Relaxed structures from a DFT study of the reaction CH3* + H* → CH4(g) (recombinative desorption) at an atom of a step's edge and the lower terrace's nearest (Si-CH3 and C-H) on otherwise H-covered 4H-SiC(000-1) with bilayer steps

They can include metastable forms and reference structures, such as a clean host or a free molecule. Learned potentials proposed many of the starting structures, and made any amorphous part.

A slab (C81H74Si80), relaxed in r2SCAN+rVV10 with the first 96 atoms held:
235
Lattice="12.2996 0 0 0 21.3035 0 0 0 22.5" pbc="T T F"
H 0 0 6
H 3.075 0 6
H 6.15 0 6
H 9.225 0 6
H 1.537 2.663 6
H 4.612 2.663 6
H 7.687 2.663 6
H 10.762 2.663 6
H 0 5.326 6
H 3.075 5.326 6
H 6.15 5.326 6
H 9.225 5.326 6
H 1.537 7.989 6
H 4.612 7.989 6
H 7.687 7.989 6
H 10.762 7.989 6
H 0 10.652 6
H 3.075 10.652 6
H 6.15 10.652 6
H 9.225 10.652 6
H 1.537 13.315 6
H 4.612 13.315 6
H 7.687 13.315 6
H 10.762 13.315 6
H 0 15.978 6
H 3.075 15.978 6
H 6.15 15.978 6
H 9.225 15.978 6
H 1.537 18.641 6
H 4.612 18.641 6
H 7.687 18.641 6
H 10.762 18.641 6
Si 0 0 7.49
Si 3.075 0 7.49
Si 6.15 0 7.49
Si 9.225 0 7.49
Si 1.537 2.663 7.49
Si 4.612 2.663 7.49
Si 7.687 2.663 7.49
Si 10.762 2.663 7.49
Si 0 5.326 7.49
Si 3.075 5.326 7.49
Si 6.15 5.326 7.49
Si 9.225 5.326 7.49
Si 1.537 7.989 7.49
Si 4.612 7.989 7.49
Si 7.687 7.989 7.49
Si 10.762 7.989 7.49
Si 0 10.652 7.49
Si 3.075 10.652 7.49
Si 6.15 10.652 7.49
Si 9.225 10.652 7.49
Si 1.537 13.315 7.49
Si 4.612 13.315 7.49
Si 7.687 13.315 7.49
Si 10.762 13.315 7.49
Si 0 15.978 7.49
Si 3.075 15.978 7.49
Si 6.15 15.978 7.49
Si 9.225 15.978 7.49
Si 1.537 18.641 7.49
Si 4.612 18.641 7.49
Si 7.687 18.641 7.49
Si 10.762 18.641 7.49
C 0 1.775 8.117
C 3.075 1.775 8.117
C 6.15 1.775 8.117
C 9.225 1.775 8.117
C 1.537 4.438 8.117
C 4.612 4.438 8.117
C 7.687 4.438 8.117
C 10.762 4.438 8.117
C 0 7.101 8.117
C 3.075 7.101 8.117
C 6.15 7.101 8.117
C 9.225 7.101 8.117
C 1.537 9.764 8.117
C 4.612 9.764 8.117
C 7.687 9.764 8.117
C 10.762 9.764 8.117
C 0 12.427 8.117
C 3.075 12.427 8.117
C 6.15 12.427 8.117
C 9.225 12.427 8.117
C 1.537 15.09 8.117
C 4.612 15.09 8.117
C 7.687 15.09 8.117
C 10.762 15.09 8.117
C 0 17.753 8.117
C 3.075 17.753 8.117
C 6.15 17.753 8.117
C 9.225 17.753 8.117
C 1.537 20.416 8.117
C 4.612 20.416 8.117
C 7.687 20.416 8.117
C 10.762 20.416 8.117
Si 0 1.779 10.002
Si 3.074 1.778 10.002
Si 6.15 1.779 10.002
Si 9.225 1.778 10.002
Si 1.537 4.441 9.998
Si 4.611 4.438 9.995
Si 7.689 4.438 9.995
Si 10.762 4.441 9.998
Si 0 7.105 10
Si 3.073 7.105 9.997
Si 6.15 7.101 10.003
Si 9.227 7.105 9.997
Si 1.537 9.762 9.999
Si 4.617 9.755 10.009
Si 7.683 9.755 10.009
Si 10.762 9.762 9.999
Si 0 12.424 9.998
Si 3.076 12.422 9.998
Si 6.15 12.423 9.998
Si 9.224 12.422 9.998
Si 1.538 15.09 10.008
Si 4.613 15.09 10.008
Si 7.687 15.089 10.008
Si 10.762 15.09 10.008
Si 0 17.747 10.013
Si 3.075 17.747 10.014
Si 6.15 17.747 10.014
Si 9.225 17.747 10.013
Si 1.537 20.422 9.986
Si 4.612 20.422 9.986
Si 7.687 20.422 9.986
Si 10.762 20.422 9.986
C 1.537 0.889 10.591
C 4.612 0.889 10.591
C 7.687 0.889 10.591
C 10.763 0.889 10.591
C 0 3.555 10.591
C 3.074 3.554 10.591
C 6.15 3.555 10.59
C 9.225 3.554 10.591
C 1.537 6.216 10.582
C 4.608 6.212 10.572
C 7.692 6.212 10.572
C 10.763 6.216 10.583
C 0 8.875 10.632
C 3.073 8.874 10.632
C 9.226 8.875 10.632
C 1.538 11.535 10.63
C 4.614 11.533 10.629
C 7.686 11.533 10.629
C 10.762 11.535 10.629
C 0 14.196 10.628
C 3.075 14.196 10.628
C 6.15 14.196 10.628
C 9.224 14.196 10.628
C 0 19.537 10.567
C 3.075 19.537 10.567
C 6.15 19.537 10.567
C 9.225 19.538 10.567
C 6.15 8.857 10.667
C 1.537 16.868 10.663
C 4.613 16.868 10.663
C 7.687 16.868 10.664
C 10.762 16.868 10.663
H 1.537 0.883 11.692
H 4.612 0.883 11.692
H 7.687 0.883 11.692
H 10.763 0.883 11.692
H 0 3.558 11.693
H 3.076 3.557 11.692
H 6.15 3.559 11.692
H 9.224 3.557 11.692
H 1.537 6.202 11.682
H 4.59 6.188 11.667
H 7.709 6.189 11.668
H 10.762 6.202 11.682
H 0 19.584 11.661
H 3.075 19.585 11.661
H 6.15 19.584 11.661
H 9.225 19.584 11.661
Si 0 8.875 12.513
Si 3.071 8.88 12.512
Si 9.228 8.881 12.512
Si 1.537 11.524 12.52
Si 4.611 11.524 12.519
Si 7.689 11.524 12.518
Si 10.763 11.524 12.52
Si 0 14.18 12.516
Si 3.074 14.179 12.516
Si 6.15 14.178 12.517
Si 9.225 14.18 12.516
Si 6.15 8.855 12.572
Si 1.537 16.848 12.564
Si 4.613 16.847 12.564
Si 7.687 16.847 12.564
Si 10.762 16.848 12.564
H 0 7.474 13.042
H 3.056 7.478 13.037
H 9.245 7.479 13.037
C 1.535 9.745 13.121
C 10.765 9.746 13.12
C 4.604 9.753 13.123
C 7.695 9.753 13.123
C 0 12.405 13.116
C 3.074 12.406 13.115
C 6.15 12.404 13.116
C 9.226 12.406 13.115
C 1.537 15.057 13.114
C 4.612 15.055 13.115
C 7.687 15.055 13.115
C 10.762 15.056 13.114
C 0 17.607 13.312
C 3.075 17.606 13.312
C 6.15 17.606 13.312
C 9.225 17.606 13.312
H 0 18.698 13.3
H 3.076 18.696 13.299
H 6.149 18.696 13.299
H 9.224 18.697 13.3
H 5.271 6.623 13.438
H 7.043 6.636 13.448
C 6.152 7.25 13.569
H 1.536 9.747 14.22
H 10.764 9.746 14.22
H 4.583 9.765 14.223
H 7.716 9.765 14.223
H 0 12.412 14.217
H 3.076 12.412 14.216
H 6.15 12.41 14.217
H 9.224 12.412 14.216
H 1.537 15.044 14.215
H 4.612 15.042 14.216
H 7.688 15.043 14.216
H 10.762 15.043 14.215
H 0 17.306 14.369
H 3.074 17.306 14.369
H 6.149 17.307 14.369
H 9.225 17.306 14.369
H 6.143 7.591 14.611

A slab (C80H70Si80), relaxed in r2SCAN+rVV10 with the first 96 atoms held:
230
Lattice="12.2996 0 0 0 21.3035 0 0 0 22.5" pbc="T T F"
H 0 0 6
H 3.075 0 6
H 6.15 0 6
H 9.225 0 6
H 1.537 2.663 6
H 4.612 2.663 6
H 7.687 2.663 6
H 10.762 2.663 6
H 0 5.326 6
H 3.075 5.326 6
H 6.15 5.326 6
H 9.225 5.326 6
H 1.537 7.989 6
H 4.612 7.989 6
H 7.687 7.989 6
H 10.762 7.989 6
H 0 10.652 6
H 3.075 10.652 6
H 6.15 10.652 6
H 9.225 10.652 6
H 1.537 13.315 6
H 4.612 13.315 6
H 7.687 13.315 6
H 10.762 13.315 6
H 0 15.978 6
H 3.075 15.978 6
H 6.15 15.978 6
H 9.225 15.978 6
H 1.537 18.641 6
H 4.612 18.641 6
H 7.687 18.641 6
H 10.762 18.641 6
Si 0 0 7.49
Si 3.075 0 7.49
Si 6.15 0 7.49
Si 9.225 0 7.49
Si 1.537 2.663 7.49
Si 4.612 2.663 7.49
Si 7.687 2.663 7.49
Si 10.762 2.663 7.49
Si 0 5.326 7.49
Si 3.075 5.326 7.49
Si 6.15 5.326 7.49
Si 9.225 5.326 7.49
Si 1.537 7.989 7.49
Si 4.612 7.989 7.49
Si 7.687 7.989 7.49
Si 10.762 7.989 7.49
Si 0 10.652 7.49
Si 3.075 10.652 7.49
Si 6.15 10.652 7.49
Si 9.225 10.652 7.49
Si 1.537 13.315 7.49
Si 4.612 13.315 7.49
Si 7.687 13.315 7.49
Si 10.762 13.315 7.49
Si 0 15.978 7.49
Si 3.075 15.978 7.49
Si 6.15 15.978 7.49
Si 9.225 15.978 7.49
Si 1.537 18.641 7.49
Si 4.612 18.641 7.49
Si 7.687 18.641 7.49
Si 10.762 18.641 7.49
C 0 1.775 8.117
C 3.075 1.775 8.117
C 6.15 1.775 8.117
C 9.225 1.775 8.117
C 1.537 4.438 8.117
C 4.612 4.438 8.117
C 7.687 4.438 8.117
C 10.762 4.438 8.117
C 0 7.101 8.117
C 3.075 7.101 8.117
C 6.15 7.101 8.117
C 9.225 7.101 8.117
C 1.537 9.764 8.117
C 4.612 9.764 8.117
C 7.687 9.764 8.117
C 10.762 9.764 8.117
C 0 12.427 8.117
C 3.075 12.427 8.117
C 6.15 12.427 8.117
C 9.225 12.427 8.117
C 1.537 15.09 8.117
C 4.612 15.09 8.117
C 7.687 15.09 8.117
C 10.762 15.09 8.117
C 0 17.753 8.117
C 3.075 17.753 8.117
C 6.15 17.753 8.117
C 9.225 17.753 8.117
C 1.537 20.416 8.117
C 4.612 20.416 8.117
C 7.687 20.416 8.117
C 10.762 20.416 8.117
Si 0.002 1.782 10.002
Si 3.08 1.793 10.003
Si 6.146 1.792 10.002
Si 9.223 1.782 10.002
Si 1.546 4.443 10
Si 7.68 4.442 10
Si 10.764 4.439 9.998
Si 4.615 4.504 10.042
Si 0.01 7.093 9.997
Si 3.124 7.067 10.029
Si 6.102 7.058 10.019
Si 9.222 7.091 9.994
Si 1.536 9.751 9.996
Si 4.58 9.758 9.98
Si 7.707 9.761 9.978
Si 10.767 9.755 9.995
Si 3.065 12.422 9.995
Si 6.146 12.42 9.993
Si 9.229 12.422 9.995
Si 12.298 12.42 9.997
Si 1.534 15.089 10.007
Si 4.61 15.088 10.007
Si 7.686 15.088 10.007
Si 10.762 15.089 10.007
Si -0.001 17.749 10.015
Si 3.074 17.749 10.014
Si 6.149 17.749 10.014
Si 9.223 17.748 10.014
Si 1.539 20.428 9.986
Si 4.612 20.428 9.986
Si 7.686 20.427 9.986
Si 10.762 20.425 9.986
C 1.54 0.892 10.59
C 4.613 0.891 10.59
C 7.685 0.891 10.59
C 10.762 0.89 10.591
C 0.001 3.556 10.59
C 3.079 3.562 10.595
C 6.149 3.56 10.595
C 9.224 3.558 10.591
C 1.542 6.217 10.583
C 4.622 6.24 10.621
C 7.685 6.225 10.582
C 10.764 6.217 10.581
C 3.067 8.872 10.632
C 6.15 8.896 10.592
C 9.225 8.871 10.628
C 12.297 8.87 10.631
C 1.533 11.529 10.629
C 4.606 11.53 10.628
C 7.687 11.529 10.629
C 10.76 11.529 10.63
C 3.072 14.191 10.63
C 6.148 14.188 10.629
C 9.223 14.19 10.63
C 12.297 14.191 10.629
C 0 19.537 10.568
C 3.075 19.536 10.568
C 6.149 19.536 10.568
C 9.224 19.536 10.568
C 1.536 16.863 10.665
C 4.611 16.862 10.665
C 7.685 16.861 10.665
C 10.76 16.863 10.665
H 1.54 0.888 11.692
H 4.613 0.889 11.692
H 7.685 0.887 11.691
H 10.762 0.885 11.692
H 0.002 3.559 11.692
H 3.069 3.569 11.696
H 6.156 3.567 11.696
H 9.224 3.559 11.692
H 1.544 6.185 11.683
H 7.675 6.198 11.682
H 10.765 6.193 11.68
H 0 19.586 11.662
H 3.075 19.586 11.662
H 6.149 19.586 11.662
H 9.224 19.586 11.662
Si 6.117 9.05 12.379
Si 3.043 8.823 12.501
Si 9.238 8.835 12.498
Si 12.295 8.856 12.507
Si 1.525 11.502 12.515
Si 4.596 11.519 12.506
Si 7.682 11.512 12.506
Si 10.761 11.501 12.516
Si 3.07 14.164 12.515
Si 6.145 14.163 12.513
Si 9.218 14.16 12.515
Si 12.295 14.162 12.515
Si 1.534 16.832 12.564
Si 4.609 16.831 12.563
Si 7.683 16.83 12.564
Si 10.757 16.83 12.564
H 3.032 7.442 13.05
H 9.246 7.441 13.032
H 12.291 7.459 13.04
C 1.529 9.729 13.12
C 4.594 9.689 13.133
C 7.666 9.666 13.125
C 10.752 9.724 13.121
C 3.065 12.38 13.122
C 6.142 12.372 13.117
C 9.216 12.37 13.122
C 12.292 12.387 13.118
C 1.533 15.035 13.117
C 4.609 15.033 13.117
C 7.681 15.032 13.117
C 10.755 15.032 13.117
C 3.072 17.585 13.316
C 6.147 17.584 13.316
C 9.22 17.584 13.316
C 12.295 17.582 13.316
H 3.073 18.675 13.299
H 6.147 18.674 13.298
H 9.218 18.674 13.299
H 12.293 18.672 13.3
H 1.528 9.725 14.22
H 4.649 9.72 14.227
H 7.621 9.697 14.22
H 10.756 9.723 14.22
H 3.068 12.389 14.222
H 6.142 12.389 14.217
H 9.217 12.382 14.222
H 12.294 12.394 14.218
H 1.533 15.027 14.218
H 4.609 15.026 14.218
H 7.682 15.025 14.218
H 10.757 15.024 14.218
H 3.072 17.287 14.373
H 6.147 17.287 14.373
H 9.221 17.287 14.373
H 12.296 17.284 14.374

A slab (C80H72Si80), relaxed in r2SCAN+rVV10 with the first 96 atoms held:
232
Lattice="12.2996 0 0 0 21.3035 0 0 0 22.5" pbc="T T F"
H 0 0 6
H 3.075 0 6
H 6.15 0 6
H 9.225 0 6
H 1.537 2.663 6
H 4.612 2.663 6
H 7.687 2.663 6
H 10.762 2.663 6
H 0 5.326 6
H 3.075 5.326 6
H 6.15 5.326 6
H 9.225 5.326 6
H 1.537 7.989 6
H 4.612 7.989 6
H 7.687 7.989 6
H 10.762 7.989 6
H 0 10.652 6
H 3.075 10.652 6
H 6.15 10.652 6
H 9.225 10.652 6
H 1.537 13.315 6
H 4.612 13.315 6
H 7.687 13.315 6
H 10.762 13.315 6
H 0 15.978 6
H 3.075 15.978 6
H 6.15 15.978 6
H 9.225 15.978 6
H 1.537 18.641 6
H 4.612 18.641 6
H 7.687 18.641 6
H 10.762 18.641 6
Si 0 0 7.49
Si 3.075 0 7.49
Si 6.15 0 7.49
Si 9.225 0 7.49
Si 1.537 2.663 7.49
Si 4.612 2.663 7.49
Si 7.687 2.663 7.49
Si 10.762 2.663 7.49
Si 0 5.326 7.49
Si 3.075 5.326 7.49
Si 6.15 5.326 7.49
Si 9.225 5.326 7.49
Si 1.537 7.989 7.49
Si 4.612 7.989 7.49
Si 7.687 7.989 7.49
Si 10.762 7.989 7.49
Si 0 10.652 7.49
Si 3.075 10.652 7.49
Si 6.15 10.652 7.49
Si 9.225 10.652 7.49
Si 1.537 13.315 7.49
Si 4.612 13.315 7.49
Si 7.687 13.315 7.49
Si 10.762 13.315 7.49
Si 0 15.978 7.49
Si 3.075 15.978 7.49
Si 6.15 15.978 7.49
Si 9.225 15.978 7.49
Si 1.537 18.641 7.49
Si 4.612 18.641 7.49
Si 7.687 18.641 7.49
Si 10.762 18.641 7.49
C 0 1.775 8.117
C 3.075 1.775 8.117
C 6.15 1.775 8.117
C 9.225 1.775 8.117
C 1.537 4.438 8.117
C 4.612 4.438 8.117
C 7.687 4.438 8.117
C 10.762 4.438 8.117
C 0 7.101 8.117
C 3.075 7.101 8.117
C 6.15 7.101 8.117
C 9.225 7.101 8.117
C 1.537 9.764 8.117
C 4.612 9.764 8.117
C 7.687 9.764 8.117
C 10.762 9.764 8.117
C 0 12.427 8.117
C 3.075 12.427 8.117
C 6.15 12.427 8.117
C 9.225 12.427 8.117
C 1.537 15.09 8.117
C 4.612 15.09 8.117
C 7.687 15.09 8.117
C 10.762 15.09 8.117
C 0 17.753 8.117
C 3.075 17.753 8.117
C 6.15 17.753 8.117
C 9.225 17.753 8.117
C 1.537 20.416 8.117
C 4.612 20.416 8.117
C 7.687 20.416 8.117
C 10.762 20.416 8.117
Si 0 1.779 10.002
Si 3.076 1.779 10.002
Si 6.15 1.779 10.002
Si 9.225 1.779 10.002
Si 1.538 4.442 9.998
Si 4.613 4.441 9.998
Si 7.687 4.442 9.998
Si 10.762 4.442 9.998
Si -0.001 7.103 10
Si 3.075 7.103 10
Si 6.15 7.103 9.999
Si 9.225 7.104 10
Si 1.537 9.76 10
Si 4.612 9.76 10
Si 7.687 9.76 10
Si 10.762 9.76 10
Si 0 12.422 9.999
Si 3.075 12.421 9.999
Si 6.149 12.421 9.999
Si 9.225 12.421 9.999
Si 1.538 15.089 10.008
Si 4.613 15.089 10.008
Si 7.687 15.089 10.008
Si 10.762 15.089 10.008
Si 0 17.747 10.014
Si 3.076 17.747 10.014
Si 6.15 17.747 10.014
Si 9.225 17.747 10.014
Si 1.538 20.422 9.986
Si 4.613 20.422 9.986
Si 7.687 20.422 9.986
Si 10.762 20.423 9.986
C 1.538 0.889 10.591
C 4.613 0.889 10.591
C 7.687 0.889 10.591
C 10.763 0.889 10.591
C 0 3.555 10.591
C 3.076 3.554 10.59
C 6.15 3.554 10.591
C 9.225 3.555 10.591
C 1.537 6.216 10.582
C 4.613 6.216 10.582
C 7.687 6.217 10.583
C 10.762 6.216 10.584
C 0 8.874 10.633
C 3.074 8.873 10.633
C 6.15 8.874 10.632
C 9.225 8.874 10.632
C 1.538 11.532 10.63
C 4.612 11.532 10.63
C 7.686 11.533 10.63
C 10.762 11.532 10.63
C 0 14.195 10.628
C 3.076 14.194 10.629
C 6.15 14.194 10.629
C 9.224 14.194 10.628
C 0 19.537 10.568
C 3.075 19.537 10.567
C 6.15 19.537 10.568
C 9.225 19.537 10.567
C 1.537 16.867 10.663
C 4.613 16.866 10.664
C 7.687 16.866 10.664
C 10.762 16.867 10.664
H 1.539 0.883 11.692
H 4.612 0.884 11.692
H 7.687 0.883 11.692
H 10.763 0.884 11.692
H 0 3.559 11.692
H 3.076 3.557 11.691
H 6.15 3.557 11.692
H 9.225 3.559 11.692
H 1.537 6.2 11.682
H 4.612 6.202 11.682
H 7.686 6.202 11.683
H 10.762 6.2 11.683
H -0.001 19.584 11.662
H 3.075 19.583 11.661
H 6.151 19.584 11.662
H 9.225 19.585 11.661
Si 0 8.868 12.513
Si 3.075 8.866 12.513
Si 6.15 8.869 12.513
Si 9.224 8.868 12.513
Si 1.537 11.515 12.52
Si 4.612 11.515 12.521
Si 7.687 11.517 12.52
Si 10.763 11.516 12.52
Si 0 14.174 12.515
Si 3.075 14.172 12.516
Si 6.15 14.173 12.517
Si 9.225 14.173 12.517
Si 1.538 16.842 12.564
Si 4.612 16.842 12.565
Si 7.688 16.842 12.565
Si 10.762 16.843 12.564
H -0.001 7.467 13.039
H 3.077 7.465 13.038
H 6.151 7.468 13.042
H 9.223 7.467 13.038
C 1.538 9.735 13.121
C 4.611 9.735 13.121
C 7.687 9.737 13.121
C 10.762 9.736 13.121
C 0 12.398 13.115
C 3.074 12.397 13.117
C 6.149 12.397 13.117
C 9.225 12.397 13.117
C 1.538 15.05 13.114
C 4.612 15.049 13.115
C 7.687 15.05 13.115
C 10.762 15.05 13.114
C 0 17.6 13.313
C 3.075 17.6 13.314
C 6.15 17.6 13.313
C 9.225 17.601 13.313
H 0 18.691 13.303
H 3.076 18.69 13.302
H 6.15 18.691 13.301
H 9.224 18.691 13.303
H 1.54 9.738 14.221
H 4.609 9.738 14.22
H 7.688 9.739 14.22
H 10.762 9.737 14.22
H 0 12.408 14.216
H 3.073 12.404 14.217
H 6.149 12.404 14.218
H 9.226 12.406 14.218
H 1.539 15.039 14.215
H 4.611 15.037 14.216
H 7.688 15.038 14.216
H 10.763 15.038 14.214
H 0 17.298 14.369
H 3.075 17.298 14.37
H 6.15 17.3 14.37
H 9.225 17.3 14.37
